Relaxed point defects in SiMoTc2 (Fm-3m)

Each is one defect in a periodic cell, named by the atoms that it adds and removes. Nearby atoms may have rearranged, and its site needn't be the most stable one. Unless it was free, the lattice is the bulk crystal's, which may come from another functional.

One interstitial H atom (HMo8Si8Tc16), relaxed in r2SCAN with the lattice free:
33
Lattice="-0.0064 -6.0689 -6.0608 -6.0855 6.0626 0 0.0064 6.0689 -6.0608" pbc="T T T"
Tc -1.516 1.504 -10.613
Tc -4.539 4.536 -10.624
Mo -3.032 3.019 -9.096
Mo -6.032 6.061 -9.1
Tc -1.528 -1.502 -7.615
Tc -4.567 1.505 -7.597
Tc -1.498 1.511 -7.596
Tc -4.554 4.524 -7.581
Tc -1.479 4.566 -7.614
Tc -4.541 7.577 -7.591
Mo -0.184 -2.984 -6.08
Mo -3.023 -0.015 -6.08
H -4.525 2.441 -6.08
Si -2.825 3.098 -6.08
Si -6.062 6.062 -6.08
Mo -3.025 6.052 -6.08
Mo -6.05 9.105 -6.08
Tc -4.567 1.505 -4.562
Tc -1.498 1.511 -4.563
Tc -4.554 4.524 -4.578
Tc -4.541 7.577 -4.569
Tc -1.528 -1.502 -4.545
Tc -1.479 4.566 -4.545
Mo -3.032 3.019 -3.063
Mo -6.032 6.061 -3.059
Si -3.037 6.065 -3.058
Si -3.043 -0.003 -3.04
Si -6.068 3.021 -3.05
Si -6.062 9.09 -3.048
Tc -1.516 1.504 -1.546
Tc -4.539 4.536 -1.536
Si -3.048 3.021 -0.019
Si -6.073 6.047 -0.019
